Relaxed structures: P63/mmc Mg(0001) on R-3m TlErS2(0001)

19 cells of Mg(0001) on 12 of TlErS2(0001), with [8-1-70] along [01-10]; the film is strained by −0.2% and −0.2% in the plane and +0.2% along its normal. The learned potential PET-MAD placed the film on the substrate, for up to three pairs of terminations. DFT then relaxed up to 6 Å on each side of the interface, with the rest of the substrate held and the rest of the film rigid, and the same atoms of each slab alone.

The interface (Er36Mg95S72Tl36), relaxed in r2SCAN+rVV10:
239
Lattice="-11.8361 6.8336 0 -11.8361 -6.8336 0 0 0 50.4" pbc="T T F"
Tl -9.956 -3.468 7.699
Tl -19.82 -0.051 7.699
Tl -11.929 -0.051 7.699
Tl -4.038 -0.051 7.699
Tl -13.902 3.366 7.699
Tl -6.011 3.366 7.699
S -7.928 -4.573 9.562
S -11.812 -4.535 9.627
S -17.791 -1.156 9.562
S -9.9 -1.156 9.562
S -2.009 -1.156 9.562
S -21.675 -1.118 9.627
S -13.785 -1.118 9.627
S -5.894 -1.118 9.627
S -15.757 2.299 9.627
S -11.873 2.261 9.562
S -7.867 2.299 9.627
S -3.982 2.261 9.562
Er -13.796 -5.684 11.068
Er -9.88 -5.7 11.144
Er -15.769 -2.267 11.068
Er -11.853 -2.283 11.144
Er -7.878 -2.267 11.068
Er -3.962 -2.283 11.144
Er -17.741 1.149 11.068
Er -13.826 1.133 11.144
Er -9.851 1.149 11.068
Er -5.935 1.133 11.144
Er -11.823 4.566 11.068
Er -7.908 4.55 11.144
S -17.724 -3.393 12.634
S -13.841 -3.43 12.614
S -9.834 -3.393 12.634
S -5.951 -3.43 12.614
S -19.697 0.024 12.634
S -15.814 -0.014 12.614
S -11.806 0.024 12.634
S -7.923 -0.014 12.614
S -3.915 0.024 12.634
S -0.033 -0.014 12.614
S -13.779 3.44 12.634
S -9.896 3.403 12.614
Tl -11.836 -4.556 14.865
Tl -7.891 -4.556 14.865
Tl -17.754 -1.139 14.865
Tl -13.809 -1.139 14.865
Tl -9.863 -1.139 14.865
Tl -5.918 -1.139 14.865
Tl -1.973 -1.139 14.865
Tl -15.782 2.278 14.865
Tl -11.836 2.278 14.865
Tl -7.891 2.278 14.865
Tl -3.945 2.278 14.865
Tl -9.863 5.695 14.865
S -9.863 -5.695 17.122
S -15.781 -2.278 17.122
S -11.836 -2.278 17.122
S -7.891 -2.278 17.122
S -3.945 -2.278 17.122
S -17.754 1.139 17.122
S -13.809 1.139 17.122
S -9.863 1.139 17.122
S -5.918 1.139 17.122
S -1.973 1.139 17.122
S -11.836 4.556 17.122
S -7.891 4.556 17.122
Er -13.809 -3.417 18.6
Er -9.863 -3.417 18.6
Er -5.918 -3.417 18.6
Er -19.727 0 18.6
Er -15.781 0 18.6
Er -11.836 0 18.6
Er -7.891 0 18.6
Er -3.945 0 18.6
Er 0 0 18.6
Er -13.809 3.417 18.6
Er -9.863 3.417 18.6
Er -5.918 3.417 18.6
S -11.836 -4.556 20.079
S -7.891 -4.556 20.079
S -17.754 -1.139 20.079
S -13.809 -1.139 20.079
S -9.863 -1.139 20.079
S -5.918 -1.139 20.079
S -1.973 -1.139 20.079
S -15.782 2.278 20.079
S -11.836 2.278 20.079
S -7.891 2.278 20.079
S -3.945 2.278 20.079
S -9.863 5.695 20.079
Tl -9.863 -5.695 22.335
Tl -15.781 -2.278 22.335
Tl -11.836 -2.278 22.335
Tl -7.891 -2.278 22.335
Tl -3.945 -2.278 22.335
Tl -17.754 1.139 22.335
Tl -13.809 1.139 22.335
Tl -9.863 1.139 22.335
Tl -5.918 1.139 22.335
Tl -1.973 1.139 22.335
Tl -11.836 4.556 22.335
Tl -7.891 4.556 22.335
S -11.816 -6.812 24.605
S -13.785 -3.403 24.602
S -9.89 -3.43 24.583
S -19.753 -0.005 24.58
S -15.757 0.017 24.601
S -11.861 -0.013 24.578
S -7.863 0.014 24.59
S -3.965 -0.011 24.583
S -17.725 3.431 24.602
S -13.835 3.408 24.585
S -9.845 3.442 24.591
S -5.938 3.41 24.573
Er -15.77 -4.547 26.045
Er -7.877 -4.542 26.044
Er -17.745 -1.127 26.038
Er -9.848 -1.128 26.036
Er -11.823 2.29 26.037
Er -11.851 -4.559 26.102
Er -13.822 -1.148 26.091
Er -5.926 -1.142 26.091
Er -1.959 -1.127 26.052
Er -15.792 2.271 26.097
Er -7.903 2.277 26.076
Er -9.879 5.695 26.093
S -19.709 -2.259 27.548
S -15.805 -2.285 27.524
S -7.9 -2.276 27.512
S -17.772 1.132 27.525
S -9.873 1.138 27.505
S -1.995 1.133 27.53
S -11.851 4.548 27.522
S -9.837 -5.669 27.576
S -11.808 -2.257 27.569
S -13.777 1.144 27.562
S -5.903 1.163 27.555
S -15.752 4.568 27.577
Tl -9.738 -3.365 29.385
Tl -17.669 -3.345 29.379
Tl -19.611 0.043 29.397
Tl -11.721 0.064 29.366
Tl -3.876 0.059 29.397
Tl -13.707 3.463 29.392
Mg -6.328 -2.058 32.208
Mg -14.445 -0.261 32.232
Mg -8.196 0.463 32.195
Mg -16.311 2.256 32.215
Mg -10.079 2.988 32.203
Mg -11.948 5.51 32.236
Mg -13.794 -5.649 32.272
Mg -10.695 -5.302 32.296
Mg -15.65 -3.146 32.289
Mg -12.569 -2.78 32.268
Mg -9.44 -2.398 32.343
Mg -3.215 -1.696 32.334
Mg -20.667 -0.978 32.292
Mg -17.525 -0.618 32.312
Mg -5.093 0.834 32.322
Mg -19.405 1.917 32.333
Mg -13.179 2.61 32.337
Mg -6.967 3.349 32.301
Mg -11.309 0.102 32.352
Mg -12.151 -6.361 34.921
Mg -14.014 -3.843 34.929
Mg -10.906 -3.481 34.905
Mg -7.787 -3.109 34.925
Mg -19.013 -1.673 34.923
Mg -15.883 -1.323 34.917
Mg -12.782 -0.957 34.905
Mg -9.653 -0.593 34.943
Mg -6.56 -0.247 34.9
Mg -3.433 0.126 34.906
Mg -20.876 0.835 34.916
Mg -17.755 1.2 34.913
Mg -14.658 1.559 34.906
Mg -11.523 1.919 34.937
Mg -8.426 2.274 34.893
Mg -5.308 2.649 34.919
Mg -16.529 4.07 34.909
Mg -13.395 4.434 34.914
Mg -10.29 4.792 34.902
Mg -13.816 -5.643 37.527
Mg -10.701 -5.283 37.527
Mg -15.685 -3.125 37.527
Mg -12.57 -2.766 37.527
Mg -9.456 -2.406 37.527
Mg -6.341 -2.046 37.527
Mg -3.226 -1.687 37.527
Mg -20.669 -0.967 37.527
Mg -17.554 -0.608 37.527
Mg -14.439 -0.248 37.527
Mg -11.324 0.111 37.527
Mg -8.21 0.471 37.527
Mg -5.095 0.831 37.527
Mg -19.423 1.91 37.527
Mg -16.308 2.269 37.527
Mg -13.193 2.629 37.527
Mg -10.079 2.989 37.527
Mg -6.964 3.348 37.527
Mg -11.947 5.506 37.527
Mg -12.155 -6.365 40.126
Mg -14.024 -3.847 40.126
Mg -10.909 -3.487 40.126
Mg -7.794 -3.128 40.126
Mg -19.007 -1.689 40.126
Mg -15.892 -1.329 40.126
Mg -12.778 -0.97 40.126
Mg -9.663 -0.61 40.126
Mg -6.548 -0.25 40.126
Mg -3.433 0.109 40.126
Mg -20.876 0.829 40.126
Mg -17.761 1.188 40.126
Mg -14.647 1.548 40.126
Mg -11.532 1.908 40.126
Mg -8.417 2.267 40.126
Mg -5.302 2.627 40.126
Mg -16.515 4.066 40.126
Mg -13.401 4.425 40.126
Mg -10.286 4.785 40.126
Mg -13.818 -5.644 42.747
Mg -10.703 -5.284 42.747
Mg -15.687 -3.126 42.747
Mg -12.572 -2.767 42.747
Mg -9.457 -2.407 42.747
Mg -6.342 -2.047 42.747
Mg -3.228 -1.688 42.747
Mg -20.67 -0.968 42.747
Mg -17.555 -0.609 42.747
Mg -14.441 -0.249 42.747
Mg -11.326 0.111 42.747
Mg -8.211 0.47 42.747
Mg -5.096 0.83 42.747
Mg -19.424 1.909 42.747
Mg -16.31 2.269 42.747
Mg -13.195 2.628 42.747
Mg -10.08 2.988 42.747
Mg -6.965 3.348 42.747
Mg -11.949 5.506 42.747

The strained slab of P63/mmc Mg(0001) alone (Mg95), relaxed in r2SCAN+rVV10:
95
Lattice="-11.8361 6.8336 0 -11.8361 -6.8336 0 0 0 24" pbc="T T F"
Mg -13.816 -5.648 6.787
Mg -10.701 -5.287 6.784
Mg -15.685 -3.13 6.786
Mg -12.569 -2.77 6.783
Mg -9.454 -2.411 6.789
Mg -6.339 -2.052 6.783
Mg -3.224 -1.69 6.788
Mg -20.665 -0.97 6.786
Mg -17.553 -0.611 6.788
Mg -14.438 -0.252 6.783
Mg -11.322 0.107 6.79
Mg -8.208 0.466 6.785
Mg -5.091 0.826 6.787
Mg -19.421 1.904 6.788
Mg -16.307 2.265 6.784
Mg -13.191 2.626 6.788
Mg -10.076 2.984 6.785
Mg -6.96 3.344 6.786
Mg -11.945 5.502 6.785
Mg -12.149 -6.367 9.406
Mg -14.019 -3.85 9.406
Mg -10.905 -3.49 9.403
Mg -7.789 -3.13 9.406
Mg -19.003 -1.691 9.406
Mg -15.888 -1.331 9.405
Mg -12.773 -0.972 9.404
Mg -9.658 -0.612 9.407
Mg -6.543 -0.253 9.403
Mg -3.429 0.108 9.406
Mg -20.872 0.827 9.404
Mg -17.756 1.187 9.406
Mg -14.642 1.546 9.403
Mg -11.527 1.906 9.406
Mg -8.413 2.264 9.403
Mg -5.298 2.625 9.405
Mg -16.511 4.063 9.403
Mg -13.396 4.424 9.406
Mg -10.281 4.783 9.404
Mg -13.81 -5.648 11.998
Mg -10.696 -5.288 11.998
Mg -15.679 -3.13 11.998
Mg -12.564 -2.77 11.998
Mg -9.45 -2.411 11.998
Mg -6.335 -2.051 11.998
Mg -3.22 -1.691 11.998
Mg -20.663 -0.972 11.998
Mg -17.548 -0.612 11.998
Mg -14.433 -0.253 11.998
Mg -11.319 0.107 11.998
Mg -8.204 0.467 11.998
Mg -5.089 0.826 11.998
Mg -19.417 1.905 11.998
Mg -16.302 2.265 11.998
Mg -13.187 2.625 11.998
Mg -10.073 2.984 11.998
Mg -6.958 3.344 11.998
Mg -11.942 5.502 11.998
Mg -12.149 -6.369 14.597
Mg -14.018 -3.852 14.597
Mg -10.903 -3.492 14.597
Mg -7.788 -3.132 14.597
Mg -19.001 -1.694 14.597
Mg -15.887 -1.334 14.597
Mg -12.772 -0.974 14.597
Mg -9.657 -0.615 14.597
Mg -6.542 -0.255 14.597
Mg -3.428 0.105 14.597
Mg -20.87 0.824 14.597
Mg -17.756 1.184 14.597
Mg -14.641 1.543 14.597
Mg -11.526 1.903 14.597
Mg -8.411 2.263 14.597
Mg -5.296 2.622 14.597
Mg -16.51 4.061 14.597
Mg -13.395 4.42 14.597
Mg -10.28 4.78 14.597
Mg -13.812 -5.649 17.217
Mg -10.697 -5.289 17.217
Mg -15.681 -3.131 17.217
Mg -12.566 -2.771 17.217
Mg -9.451 -2.412 17.217
Mg -6.337 -2.052 17.217
Mg -3.222 -1.692 17.217
Mg -20.664 -0.973 17.217
Mg -17.55 -0.613 17.217
Mg -14.435 -0.254 17.217
Mg -11.32 0.106 17.217
Mg -8.205 0.466 17.217
Mg -5.091 0.825 17.217
Mg -19.419 1.904 17.217
Mg -16.304 2.264 17.217
Mg -13.189 2.624 17.217
Mg -10.074 2.983 17.217
Mg -6.96 3.343 17.217
Mg -11.943 5.501 17.217
